Relaxed point defects in Li8CdSn4Te3S10 (C2)

Each is one defect in a periodic cell, named by the atoms that it adds and removes. Nearby atoms may have rearranged, and its site needn't be the most stable one. Unless it was free, the lattice is the bulk crystal's, which may come from another functional.

Cd in place of one Te atom (Cd4Li24S30Sn12Te8, charge +1, atomic moments summing to 0.6 μB), loosely relaxed in r2SCAN:
78
Lattice="6.427 8.7462 0.0051 6.427 -8.7462 0.0051 -1.3859 0 -17" pbc="T T T"
Te 5.07 -1.264 -16.917
Li 9.185 -2.582 -16.171
Li 2.748 0.3 -16.237
Li 8.752 3.655 -15.927
S 1.195 -1.468 -15.677
S 7.649 1.54 -15.658
S 7.602 -4.378 -15.563
Sn -0.751 -0.122 -15.165
Sn 5.658 2.664 -14.961
Sn 5.706 -3.109 -14.905
S 10.206 -1.382 -14.4
S 3.767 -4.308 -14.267
S 3.734 1.439 -14.333
Li 8.621 0.34 -13.762
Li 2.154 -2.526 -13.69
Li 2.162 3.199 -13.656
Te 6.371 -7.161 -13.001
Te 6.349 4.505 -12.979
Te 6.394 -1.307 -12.935
Li 4.109 0.223 -12.257
Li 4.105 6.12 -12.335
Li 4.155 -5.621 -12.249
S 2.511 -1.444 -11.575
S 8.939 1.467 -11.634
S 2.547 4.41 -11.591
Sn 0.604 -0.179 -10.95
Sn 7.069 -3.103 -10.897
Sn 7.06 2.73 -10.939
S 5.095 -4.38 -10.379
S 5.097 1.437 -10.396
S 5.079 7.255 -10.424
Li 9.556 -0.085 -9.872
Li 3.137 -2.981 -9.805
Li 3.132 2.832 -9.825
S 7.75 -1.617 -9.122
S 1.299 1.292 -9.15
S 7.749 4.192 -9.146
Cd 5.723 5.61 -8.563
Cd 5.716 -6.035 -8.513
Cd 5.74 -0.182 -8.508
S 10.1 1.286 -7.928
S 3.712 4.191 -7.87
S 3.723 -1.611 -7.842
Li 8.294 -3.026 -7.21
Li 1.859 -0.072 -7.196
Li 8.296 2.846 -7.172
S 6.354 7.214 -6.658
S 6.361 -4.424 -6.588
S 6.362 1.413 -6.583
Sn 10.793 -0.26 -6.211
Sn 4.398 -3.128 -6.101
Sn 4.399 2.721 -6.089
S 8.92 -1.502 -5.427
S 2.524 1.447 -5.376
S 8.926 4.411 -5.361
Li 7.299 -5.668 -4.727
Li 7.403 0.245 -4.724
Li 7.334 6.131 -4.702
Te 5.056 -7.287 -4.169
Te 5.121 -1.332 -4.04
Te 5.132 4.467 -4.027
Li 9.485 -2.512 -3.314
Li 9.349 3.155 -3.33
Li 2.867 0.316 -3.249
S 1.275 -1.416 -2.611
S 7.756 1.444 -2.641
S 7.597 -4.547 -2.432
Sn 5.811 2.652 -2.033
Sn 5.798 -2.977 -1.95
Sn 12.216 -0.155 -1.912
S 3.832 1.495 -1.355
S 4.047 -4.531 -1.281
S 10.287 -1.445 -1.311
Cd 6.069 -6.257 -1.11
Li 2.81 3.589 -0.762
Li 2.154 -2.619 -0.73
Li 8.718 0.311 -0.729
Te 6.382 4.479 0.006

Cd in place of one Li atom (Cd4Li23S30Sn12Te9, charge +1), loosely relaxed in r2SCAN:
78
Lattice="6.427 8.7462 0.0051 6.427 -8.7462 0.0051 -1.3859 0 -17" pbc="T T T"
Te 5.001 -1.314 -16.976
Cd 2.915 -5.618 -16.287
Li 9.239 -2.638 -16.239
Li 2.758 0.333 -16.23
S 7.634 -4.38 -15.624
S 1.195 -1.438 -15.621
S 7.575 1.419 -15.625
Sn 5.745 -3.113 -14.982
Sn 5.66 2.75 -14.976
Sn -0.739 -0.252 -14.943
S 3.758 -4.292 -14.282
S 10.152 -1.429 -14.34
S 3.766 1.483 -14.347
Li 2.135 -2.536 -13.692
Li 8.561 0.281 -13.667
Li 2.166 3.223 -13.705
Te 6.354 -7.159 -12.961
Te 6.376 4.506 -12.962
Te 6.328 -1.325 -12.932
Li 4.087 0.272 -12.264
Li 4.103 6.078 -12.278
Li 4.112 -5.62 -12.233
S 2.506 -1.421 -11.584
S 8.923 1.47 -11.594
S 2.511 4.389 -11.601
Sn 7.057 -3.098 -10.895
Sn 0.617 -0.167 -10.887
Sn 7.046 2.745 -10.896
S 5.088 -4.384 -10.387
S 5.088 1.445 -10.389
S 5.083 7.272 -10.394
Li 3.144 -2.967 -9.805
Li 9.568 -0.06 -9.803
Li 3.146 2.862 -9.805
S 7.741 -1.61 -9.13
S 1.314 1.319 -9.125
S 7.744 4.228 -9.13
Cd 5.727 -6 -8.484
Cd 5.734 -0.171 -8.487
Cd 5.731 5.661 -8.489
S 3.721 -1.605 -7.854
S 10.141 1.312 -7.857
S 3.722 4.226 -7.858
Li 8.324 -2.972 -7.174
Li 1.894 -0.053 -7.178
Li 8.315 2.86 -7.176
S 6.377 -4.386 -6.592
S 6.375 1.443 -6.593
S 6.374 7.28 -6.598
Sn 4.411 -3.094 -6.088
Sn 10.832 -0.174 -6.092
Sn 4.416 2.749 -6.082
S 8.956 -1.44 -5.384
S 2.536 1.479 -5.394
S 8.956 4.393 -5.39
Li 7.365 -5.586 -4.72
Li 7.357 0.244 -4.714
Li 7.353 6.073 -4.722
Te 5.104 -7.162 -4.043
Te 5.083 -1.321 -4.04
Te 5.113 4.483 -4.031
Li 9.314 -2.608 -3.279
Li 2.86 0.338 -3.273
Li 9.287 3.196 -3.308
S 1.285 -1.434 -2.666
S 7.715 -4.358 -2.645
S 7.724 1.467 -2.647
Sn 5.806 -3.108 -2.038
Sn 12.172 -0.264 -2.049
Sn 5.78 2.681 -2.034
S 3.803 -4.292 -1.404
S 3.858 1.467 -1.361
S 10.254 -1.457 -1.34
Li 8.634 0.254 -0.779
Li 2.342 3.275 -0.782
Li 2.21 -2.55 -0.739
Te 6.578 -7.224 -0.047
Te 6.441 4.504 -0.024

Cd in place of one Sn atom (Cd4Li24S30Sn11Te9, charge -2), loosely relaxed in r2SCAN:
78
Lattice="6.427 8.7462 0.0051 6.427 -8.7462 0.0051 -1.3859 0 -17" pbc="T T T"
Te 5.091 4.484 -16.993
Te 5.056 -1.336 -16.947
Li 2.846 0.285 -16.283
Li 2.729 -5.506 -16.196
Li 9.133 -2.668 -16.183
S 7.79 -4.508 -15.673
S 7.606 1.415 -15.655
S 1.19 -1.415 -15.635
Cd 5.693 -3.439 -14.976
Sn -0.73 -0.184 -14.986
Sn 5.697 2.633 -14.979
S 3.573 -4.475 -14.298
S 10.183 -1.391 -14.339
S 3.77 1.435 -14.313
Li 2.237 -2.636 -13.763
Li 2.221 3.268 -13.755
Li 8.532 0.311 -13.664
Te 6.348 -7.107 -12.974
Te 6.352 -1.347 -13.033
Te 6.306 4.492 -12.981
Li 4.045 -5.54 -12.306
Li 4.215 0.187 -12.268
Li 4.07 6.077 -12.303
S 2.499 -1.424 -11.606
S 2.497 4.412 -11.556
S 8.932 1.492 -11.527
Sn 7.03 -2.992 -10.988
Sn 0.617 -0.134 -10.972
Sn 7.029 2.763 -10.935
S 5.094 -4.357 -10.396
S 5.056 1.495 -10.356
S 5.081 7.299 -10.411
Li 3.147 -2.967 -9.84
Li 9.538 -0.069 -9.776
Li 3.105 2.891 -9.796
S 7.745 -1.619 -9.085
S 1.299 1.304 -9.136
S 7.726 4.245 -9.139
Cd 5.734 -5.96 -8.538
Cd 5.756 -0.156 -8.527
Cd 5.728 5.696 -8.522
S 3.73 -1.591 -7.877
S 10.165 1.32 -7.841
S 3.729 4.25 -7.838
Li 8.311 -2.966 -7.157
Li 1.9 -0.049 -7.199
Li 8.325 2.878 -7.196
S 6.371 -4.389 -6.59
S 6.382 1.464 -6.601
S 6.378 7.286 -6.591
Sn 4.427 -3.052 -6.077
Sn 4.43 2.773 -6.059
Sn 10.852 -0.143 -6.046
S 8.969 -1.422 -5.373
S 2.529 1.503 -5.415
S 8.957 4.419 -5.414
Li 7.346 -5.565 -4.689
Li 7.333 0.246 -4.703
Li 7.348 6.083 -4.692
Te 5.128 -7.164 -4.001
Te 5.113 -1.335 -4.02
Te 5.12 4.502 -4.002
Li 2.889 0.308 -3.302
Li 9.329 3.281 -3.282
Li 9.296 -2.598 -3.238
S 7.706 -4.333 -2.663
S 7.756 1.524 -2.697
S 1.292 -1.426 -2.645
Sn 12.205 -0.221 -1.952
Sn 5.798 2.672 -1.993
Sn 5.811 -3.084 -1.904
S 3.864 -4.359 -1.389
S 3.847 1.47 -1.418
S 10.278 -1.453 -1.344
Li 8.581 0.234 -0.768
Li 8.751 -5.475 -0.737
Li 2.295 -2.621 -0.74
Te 6.433 -7.109 0

Cd in place of one Sn atom (Cd4Li24S30Sn11Te9, charge -1, atomic moments summing to 0.6 μB), loosely relaxed in r2SCAN:
78
Lattice="6.427 8.7462 0.0051 6.427 -8.7462 0.0051 -1.3859 0 -17" pbc="T T T"
Te 5.035 -1.311 -16.984
Te 4.983 4.482 -16.957
Li 2.826 0.303 -16.277
Li 2.782 -5.51 -16.213
Li 9.047 -2.638 -16.177
S 7.707 -4.616 -15.676
S 7.628 1.426 -15.661
S 1.187 -1.417 -15.637
Cd 5.726 -3.296 -15.012
Sn -0.747 -0.208 -14.991
Sn 5.704 2.623 -14.989
S 3.613 -4.45 -14.267
S 10.16 -1.415 -14.344
S 3.787 1.421 -14.302
Li 2.318 -2.525 -13.776
Li 8.53 0.301 -13.684
Li 2.21 3.206 -13.719
Te 6.335 -7.131 -12.97
Te 6.327 -1.352 -12.977
Te 6.424 4.49 -13.023
Li 4.063 -5.57 -12.26
Li 4.115 6.079 -12.304
Li 4.193 0.212 -12.235
S 2.505 -1.42 -11.598
S 8.927 1.455 -11.554
S 2.521 4.412 -11.586
Sn 7.049 -3.019 -10.968
Sn 0.619 -0.144 -10.942
Sn 7.05 2.753 -10.918
S 5.111 -4.369 -10.388
S 5.069 1.505 -10.36
S 5.09 7.285 -10.408
Li 3.163 -2.965 -9.831
Li 9.554 -0.072 -9.774
Li 3.116 2.9 -9.798
S 7.747 -1.615 -9.102
S 1.309 1.314 -9.139
S 7.744 4.245 -9.142
Cd 5.739 -5.969 -8.51
Cd 5.756 -0.153 -8.515
Cd 5.738 5.687 -8.506
S 3.734 -1.588 -7.878
S 10.163 1.32 -7.842
S 3.728 4.256 -7.843
Li 8.313 -2.961 -7.159
Li 1.903 -0.047 -7.199
Li 8.327 2.879 -7.189
S 6.374 -4.382 -6.588
S 6.383 1.464 -6.599
S 6.382 7.288 -6.592
Sn 4.426 -3.052 -6.078
Sn 10.847 -0.154 -6.054
Sn 4.42 2.763 -6.073
S 8.959 -1.42 -5.373
S 2.52 1.502 -5.414
S 8.958 4.421 -5.41
Li 7.349 -5.562 -4.695
Li 7.343 0.261 -4.699
Li 7.355 6.09 -4.697
Te 5.119 -7.152 -3.996
Te 5.106 -1.32 -4.025
Te 5.112 4.519 -4.006
Li 2.871 0.299 -3.315
Li 9.325 3.295 -3.279
Li 9.289 -2.589 -3.247
S 7.697 -4.325 -2.665
S 7.757 1.539 -2.678
S 1.279 -1.436 -2.633
Sn 12.191 -0.233 -1.96
Sn 5.78 2.665 -2.007
Sn 5.789 -3.081 -1.94
S 3.849 -4.352 -1.365
S 3.843 1.439 -1.423
S 10.26 -1.456 -1.332
Li 8.596 0.258 -0.777
Li 2.313 3.224 -0.822
Li 2.257 -2.618 -0.734
Te 6.436 -7.127 -0.003

Sn in place of one S atom (Cd3Li24S29Sn13Te9, charge -2), loosely relaxed in r2SCAN:
78
Lattice="6.427 8.7462 0.0051 6.427 -8.7462 0.0051 -1.3859 0 -17" pbc="T T T"
Te 5.13 -7.211 -16.887
Li 2.874 -5.572 -16.439
Li 9.289 -2.626 -16.192
Li 2.81 0.165 -16.243
S 1.277 -1.63 -15.831
S 7.669 1.507 -15.652
S 7.696 -4.386 -15.601
Sn 5.797 -3.106 -14.983
Sn 5.706 2.684 -14.994
Sn -0.392 -0.228 -14.661
S 3.731 -4.221 -14.633
S 10.312 -1.477 -14.407
S 3.726 1.526 -14.358
Li 2.234 -2.474 -13.871
Li 8.653 0.144 -13.835
Li 2.147 3.329 -13.544
Te 6.441 -1.307 -13.006
Te 6.443 4.505 -13.001
Li 3.339 -5.662 -12.847
Te 5.979 -6.431 -12.425
Li 4.16 0.227 -12.35
Li 4.176 6.23 -12.33
S 2.322 -1.207 -11.735
S 8.743 1.373 -11.584
S 2.754 4.529 -11.508
Sn 0.521 0.164 -10.93
Sn 6.911 2.72 -10.921
Sn 7.115 -3.158 -10.819
Sn 4.775 -4.655 -10.539
S 4.972 1.416 -10.373
S 5.098 7.41 -10.41
Li 2.681 -2.775 -9.947
Li 3.086 2.88 -9.773
Li 9.6 0.007 -9.732
S 7.838 -1.533 -9.084
S 7.587 4.217 -9.135
S 1.413 1.25 -8.957
Cd 5.612 5.735 -8.555
Cd 5.775 -0.207 -8.539
Cd 5.816 -5.998 -8.422
S 3.77 -1.703 -7.933
S 3.683 4.229 -7.814
S 10.196 1.27 -7.718
Li 8.34 2.835 -7.223
Li 8.305 -2.925 -7.142
Li 1.932 -0.18 -7.118
S 6.372 1.435 -6.623
S 6.353 7.201 -6.569
S 6.446 -4.395 -6.469
Sn 4.446 -3.136 -6.102
Sn 4.417 2.733 -6.073
Sn 10.844 -0.221 -5.971
S 2.566 1.429 -5.364
S 8.954 4.377 -5.437
S 8.96 -1.497 -5.286
Li 7.349 0.218 -4.728
Li 7.346 6.03 -4.7
Li 7.388 -5.647 -4.621
Te 5.151 -7.217 -3.965
Te 5.112 -1.345 -4.037
Te 5.13 4.459 -4
Li 9.34 3.171 -3.362
Li 9.361 -2.616 -3.191
Li 2.899 0.283 -3.232
S 1.3 -1.452 -2.7
S 7.742 1.454 -2.677
S 7.789 -4.36 -2.618
Sn 5.829 -3.162 -2.022
Sn 5.798 2.635 -1.979
Sn 12.286 -0.222 -1.854
S 3.877 -4.393 -1.506
S 10.33 -1.469 -1.317
S 3.864 1.43 -1.34
Li 2.298 -2.674 -0.875
Li 8.755 0.297 -0.77
Li 8.653 -5.594 -0.685
Te 6.532 -1.314 -0.056
Te 6.474 4.498 -0.031

Sn in place of one Te atom (Cd3Li24S30Sn13Te8, charge -2), loosely relaxed in r2SCAN:
78
Lattice="6.427 8.7462 0.0051 6.427 -8.7462 0.0051 -1.3859 0 -17" pbc="T T T"
Sn 4.679 -6.852 -16.866
Te 5.17 4.261 -16.824
Li 9.333 -2.686 -16.242
Li 2.678 0.244 -16.177
S 8.792 1.518 -16.067
Li 8.657 3.898 -16.039
S 1.169 -1.572 -15.67
S 7.609 -4.313 -15.602
Sn -0.807 -0.254 -15.192
Sn 5.71 -3.042 -14.989
Sn 5.694 1.997 -14.932
S 3.77 -4.197 -14.275
S 10.253 -1.601 -14.298
S 3.421 1.427 -14.236
Li 8.872 0.347 -13.913
Li 2.057 -2.539 -13.654
Li 2.038 3.24 -13.66
Te 6.344 4.292 -13.135
Te 6.267 -7.252 -12.975
Te 6.426 -1.203 -12.989
Li 4.135 -5.596 -12.299
Li 4.007 0.224 -12.279
Li 4.245 5.963 -12.295
S 8.948 1.46 -11.631
S 2.5 4.416 -11.568
S 2.462 -1.461 -11.519
Sn 7.05 2.761 -11.011
Sn 7.056 -3.02 -10.948
Sn 0.57 -0.148 -10.934
S 5.086 -4.321 -10.418
S 5.084 1.452 -10.407
S 5.068 7.242 -10.374
Li 3.109 -2.983 -9.777
Li 9.572 -0.056 -9.846
Li 3.123 2.845 -9.802
S 7.73 4.185 -9.156
S 7.724 -1.572 -9.129
S 1.288 1.308 -9.112
Cd 5.724 -5.956 -8.534
Cd 5.714 -0.127 -8.509
Cd 5.744 5.641 -8.505
S 10.152 1.325 -7.9
S 3.715 -1.59 -7.843
S 3.727 4.21 -7.834
Li 8.317 -2.972 -7.208
Li 1.869 -0.048 -7.164
Li 8.323 2.859 -7.2
S 6.361 -4.365 -6.603
S 6.368 1.457 -6.59
S 6.362 7.264 -6.607
Sn 4.402 -3.067 -6.057
Sn 10.845 -0.134 -6.083
Sn 4.414 2.76 -6.019
S 8.94 -1.42 -5.457
S 2.514 1.49 -5.373
S 8.937 4.411 -5.395
Li 7.261 -5.618 -4.695
Li 7.373 0.266 -4.713
Li 7.318 6.095 -4.685
Te 5.074 -7.218 -4.006
Te 5.118 -1.273 -4.038
Te 5.121 4.475 -3.964
Li 9.329 -2.577 -3.342
Li 9.306 3.199 -3.269
Li 2.847 0.327 -3.237
S 7.715 -4.292 -2.696
S 1.294 -1.423 -2.692
S 7.692 1.438 -2.627
Sn 5.808 -3.06 -2.004
Sn 5.774 2.666 -1.892
Sn 12.255 -0.206 -1.804
S 3.872 -4.279 -1.405
S 10.347 -1.636 -1.421
S 3.763 1.501 -1.32
Li 2.159 -2.613 -0.82
Li 8.985 0.277 -0.789
Li 8.657 -5.387 -0.743
Te 6.495 -1.204 -0.015

Sn in place of one Te atom (Cd3Li24S30Sn13Te8, charge -1, atomic moments summing to 0.6 μB), loosely relaxed in r2SCAN:
78
Lattice="6.427 8.7462 0.0051 6.427 -8.7462 0.0051 -1.3859 0 -17" pbc="T T T"
Te 5.076 -1.28 -16.993
Te 5.123 4.379 -16.916
Sn 4.442 -6.827 -16.782
Li 9.248 -2.661 -16.216
Li 2.713 0.232 -16.216
Li 2.189 -4.73 -16.039
S 8.415 1.545 -15.917
S 1.144 -1.523 -15.667
S 7.592 -4.387 -15.607
Sn -0.856 -0.223 -15.177
Sn 5.698 -3.106 -14.98
Sn 5.786 2.342 -15.005
S 3.744 -4.229 -14.251
S 10.224 -1.6 -14.286
S 3.642 1.393 -14.304
Li 8.78 0.269 -13.822
Li 2.117 -2.474 -13.668
Li 2.152 3.214 -13.692
Te 6.383 4.383 -13.068
Te 6.365 -7.249 -13
Te 6.413 -1.283 -12.996
Li 4.189 -5.631 -12.296
Li 4.095 0.208 -12.264
Li 4.206 5.998 -12.27
S 8.983 1.441 -11.629
S 2.535 4.381 -11.583
S 2.514 -1.451 -11.527
Sn 7.084 -3.064 -10.952
Sn 7.095 2.727 -10.969
Sn 0.617 -0.153 -10.923
S 5.118 -4.359 -10.418
S 5.118 1.44 -10.406
S 5.111 7.242 -10.384
Li 3.153 -2.993 -9.79
Li 9.6 -0.079 -9.836
Li 3.151 2.833 -9.798
S 7.761 4.187 -9.151
S 7.75 -1.603 -9.147
S 1.312 1.307 -9.11
Cd 5.732 -5.986 -8.519
Cd 5.742 -0.159 -8.506
Cd 5.764 5.642 -8.499
S 3.732 -1.598 -7.855
S 10.153 1.308 -7.898
S 3.743 4.211 -7.852
Li 8.324 -2.986 -7.205
Li 1.882 -0.062 -7.169
Li 8.335 2.851 -7.184
S 6.362 -4.375 -6.607
S 6.381 1.441 -6.596
S 6.368 7.263 -6.603
Sn 4.406 -3.071 -6.06
Sn 10.841 -0.152 -6.081
Sn 4.421 2.746 -6.051
S 8.945 -1.446 -5.447
S 2.525 1.482 -5.384
S 8.926 4.43 -5.397
Li 7.265 -5.639 -4.718
Li 7.37 0.235 -4.716
Li 7.33 6.131 -4.665
Te 5.056 -7.211 -4.021
Te 5.101 -1.298 -4.031
Te 5.123 4.472 -3.996
Li 9.305 -2.611 -3.335
Li 9.297 3.201 -3.298
Li 2.827 0.337 -3.245
S 7.684 -4.352 -2.686
S 1.223 -1.353 -2.657
S 7.707 1.431 -2.634
Sn 5.785 -3.093 -2.017
Sn 5.774 2.651 -1.957
Sn 12.153 -0.156 -1.797
S 3.821 -4.274 -1.414
S 10.276 -1.629 -1.398
S 3.776 1.493 -1.322
Li 8.788 -5.33 -0.8
Li 2.188 -2.523 -0.844
Li 8.856 0.223 -0.779

Sn in place of one Li atom (Cd3Li23S30Sn13Te9, charge +3), loosely relaxed in r2SCAN:
78
Lattice="6.427 8.7462 0.0051 6.427 -8.7462 0.0051 -1.3859 0 -17" pbc="T T T"
Te 4.977 -1.279 -16.963
Sn 3.059 -5.653 -16.336
Li 9.28 -2.645 -16.248
Li 2.74 0.421 -16.209
S 7.703 1.584 -15.68
S 7.671 -4.397 -15.634
S 1.18 -1.36 -15.627
Sn 5.849 -3.059 -15.009
Sn 5.662 2.922 -14.949
Sn -0.751 -0.259 -14.795
S 3.756 -4.336 -14.417
S 3.899 1.48 -14.38
S 10.112 -1.428 -14.333
Li 2.098 -2.475 -13.7
Li 2.209 3.188 -13.701
Li 8.518 0.238 -13.623
Te 6.379 -7.135 -12.929
Te 6.259 -1.362 -12.914
Te 6.411 4.565 -12.899
Li 4.104 -5.678 -12.196
Li 4.054 0.312 -12.238
Li 4.076 6.084 -12.246
S 2.508 -1.414 -11.592
S 8.898 1.449 -11.612
S 2.514 4.364 -11.617
Sn 7.066 -3.147 -10.869
Sn 0.619 -0.19 -10.841
Sn 7.043 2.719 -10.843
S 5.073 -4.403 -10.401
S 5.088 1.425 -10.377
S 5.084 7.26 -10.381
Li 3.144 -2.97 -9.805
Li 9.562 -0.075 -9.81
Li 3.151 2.852 -9.797
S 7.74 -1.63 -9.141
S 1.317 1.315 -9.11
S 7.751 4.221 -9.113
Cd 5.711 -6.023 -8.487
Cd 5.727 -0.209 -8.473
Cd 5.726 5.641 -8.471
S 10.11 1.309 -7.873
S 3.711 4.216 -7.861
S 3.701 -1.623 -7.845
Li 8.314 -2.986 -7.176
Li 1.877 -0.066 -7.167
Li 8.293 2.847 -7.149
S 6.364 -4.402 -6.6
S 6.366 1.412 -6.59
S 6.352 7.276 -6.59
Sn 4.391 -3.136 -6.112
Sn 10.794 -0.199 -6.132
Sn 4.406 2.719 -6.111
S 8.93 -1.449 -5.383
S 2.534 1.459 -5.389
S 8.942 4.376 -5.347
Li 7.375 -5.598 -4.761
Li 7.336 0.228 -4.713
Li 7.363 6.089 -4.724
Te 5.087 -7.145 -4.071
Te 5.119 4.485 -4.054
Te 5.011 -1.328 -4.028
Li 9.339 -2.633 -3.323
Li 2.827 0.386 -3.266
Li 9.26 3.128 -3.319
S 7.729 -4.377 -2.659
S 1.276 -1.399 -2.632
S 7.701 1.441 -2.63
Sn 12.082 -0.313 -2.178
Sn 5.908 -3.03 -2.08
Sn 5.75 2.672 -2.077
S 3.875 -4.315 -1.278
S 10.216 -1.476 -1.334
S 3.84 1.474 -1.347
Li 8.615 0.23 -0.811
Li 2.44 3.372 -0.822
Li 2.175 -2.498 -0.697
Te 6.614 -7.222 -0.075
Te 6.447 4.543 -0.083

Sn in place of one Li atom (Cd3Li23S30Sn13Te9, charge +1), loosely relaxed in r2SCAN:
78
Lattice="6.427 8.7462 0.0051 6.427 -8.7462 0.0051 -1.3859 0 -17" pbc="T T T"
Te 4.928 -7.071 -16.954
Te 5.15 4.382 -16.975
Li 9.34 -2.673 -16.256
Li 2.724 0.319 -16.242
Sn 8.859 3.349 -16.137
S 7.695 -4.361 -15.65
S 1.132 -1.41 -15.673
S 7.357 1.021 -15.5
Sn 5.851 -3.047 -14.992
Sn -0.784 -0.217 -14.935
Sn 5.562 2.513 -14.916
S 10.162 -1.471 -14.325
S 3.575 1.432 -14.277
S 3.911 -4.211 -14.198
Li 2.177 -2.485 -13.751
Li 2.109 3.265 -13.679
Li 8.603 0.207 -13.565
Te 6.416 4.411 -13.045
Te 6.332 -7.153 -12.939
Te 6.367 -1.322 -12.895
Li 4.16 6.022 -12.285
Li 4.148 -5.585 -12.18
Li 4.072 0.217 -12.241
S 2.478 -1.464 -11.6
S 8.977 1.484 -11.566
S 2.517 4.389 -11.584
Sn 7.065 -3.096 -10.867
Sn 0.611 -0.184 -10.895
Sn 7.07 2.735 -10.908
S 5.101 1.447 -10.409
S 5.083 7.254 -10.4
S 5.104 -4.384 -10.337
Li 3.151 -2.971 -9.811
Li 9.585 -0.072 -9.79
Li 3.155 2.857 -9.801
S 7.745 4.238 -9.154
S 7.758 -1.6 -9.106
S 1.325 1.301 -9.134
Cd 5.752 -6.013 -8.465
Cd 5.75 -0.152 -8.497
Cd 5.737 5.662 -8.487
S 3.731 -1.581 -7.892
S 10.157 1.309 -7.853
S 3.728 4.232 -7.854
Li 8.331 -2.969 -7.162
Li 1.908 -0.052 -7.182
Li 8.337 2.884 -7.206
S 6.384 -4.38 -6.585
S 6.403 1.474 -6.62
S 6.391 7.278 -6.596
Sn 4.42 -3.067 -6.122
Sn 10.854 -0.176 -6.084
Sn 4.439 2.76 -6.082
S 8.982 -1.44 -5.376
S 2.554 1.489 -5.402
S 8.94 4.447 -5.437
Li 7.4 0.27 -4.754
Li 7.385 -5.58 -4.724
Li 7.377 6.133 -4.689
Te 5.126 -1.249 -4.101
Te 5.106 -7.133 -4.046
Te 5.166 4.495 -4.012
Li 9.264 3.199 -3.401
Li 9.376 -2.61 -3.293
Li 2.879 0.36 -3.282
S 7.778 -4.339 -2.683
S 7.743 1.451 -2.656
S 1.261 -1.343 -2.623
Sn 5.873 -3.061 -2.143
Sn 12.131 -0.192 -2.026
Sn 5.789 2.652 -2.03
S 3.862 -4.241 -1.606
S 3.842 1.472 -1.355
S 10.28 -1.488 -1.333
Li 8.701 -5.484 -0.767
Li 2.255 -2.53 -0.808
Li 8.595 0.159 -0.806
Te 6.352 -1.329 -0.025

Sn in place of one Li atom (Cd3Li23S30Sn13Te9, charge +2, atomic moments summing to 0.7 μB), loosely relaxed in r2SCAN:
78
Lattice="6.427 8.7462 0.0051 6.427 -8.7462 0.0051 -1.3859 0 -17" pbc="T T T"
Te 4.967 -1.299 -16.985
Sn 2.786 -5.596 -16.276
Li 9.304 -2.664 -16.252
Li 2.72 0.378 -16.227
S 7.669 -4.381 -15.638
S 1.165 -1.392 -15.639
S 7.498 1.274 -15.565
Sn 5.825 -3.066 -15.002
Sn -0.764 -0.249 -14.864
Sn 5.6 2.717 -14.937
S 3.811 -4.278 -14.302
S 10.134 -1.455 -14.329
S 3.71 1.461 -14.315
Li 2.129 -2.49 -13.719
Li 2.137 3.224 -13.683
Li 8.554 0.2 -13.567
Te 6.401 4.494 -12.956
Te 6.342 -7.148 -12.929
Te 6.292 -1.334 -12.911
Li 4.119 6.056 -12.261
Li 4.111 -5.629 -12.193
Li 4.05 0.269 -12.227
S 2.485 -1.44 -11.593
S 8.938 1.465 -11.578
S 2.518 4.378 -11.601
Sn 7.067 -3.12 -10.869
Sn 0.608 -0.182 -10.868
Sn 7.057 2.726 -10.869
S 5.088 -4.39 -10.375
S 5.093 1.437 -10.385
S 5.078 7.259 -10.384
Li 3.146 -2.97 -9.807
Li 9.576 -0.071 -9.792
Li 3.152 2.856 -9.797
S 7.751 -1.613 -9.122
S 1.317 1.314 -9.123
S 7.75 4.228 -9.127
Cd 5.73 -6.01 -8.48
Cd 5.742 -0.179 -8.482
Cd 5.735 5.653 -8.479
S 3.719 -1.6 -7.871
S 10.139 1.313 -7.861
S 3.725 4.225 -7.858
Li 8.33 -2.978 -7.17
Li 1.898 -0.054 -7.179
Li 8.322 2.865 -7.173
S 6.378 -4.388 -6.599
S 6.392 1.442 -6.604
S 6.378 7.283 -6.6
Sn 4.412 -3.096 -6.118
Sn 10.832 -0.18 -6.107
Sn 4.427 2.734 -6.101
S 8.966 -1.446 -5.384
S 2.542 1.478 -5.398
S 8.953 4.412 -5.393
Li 7.378 -5.583 -4.744
Li 7.384 0.252 -4.733
Li 7.377 6.11 -4.723
Te 5.104 -7.144 -4.058
Te 5.077 -1.266 -4.082
Te 5.149 4.501 -4.034
Li 9.271 3.17 -3.359
Li 9.36 -2.62 -3.308
Li 2.849 0.371 -3.277
S 7.746 -4.347 -2.674
S 1.275 -1.393 -2.645
S 7.739 1.449 -2.644
Sn 5.881 -3.03 -2.111
Sn 12.12 -0.261 -2.105
Sn 5.789 2.66 -2.034
S 3.85 -4.236 -1.474
S 3.845 1.477 -1.358
S 10.252 -1.482 -1.335
Li 8.803 -5.414 -0.804
Li 8.59 0.176 -0.813
Li 2.209 -2.503 -0.745
Te 6.521 -7.165 -0.034
Te 6.493 4.472 -0.025
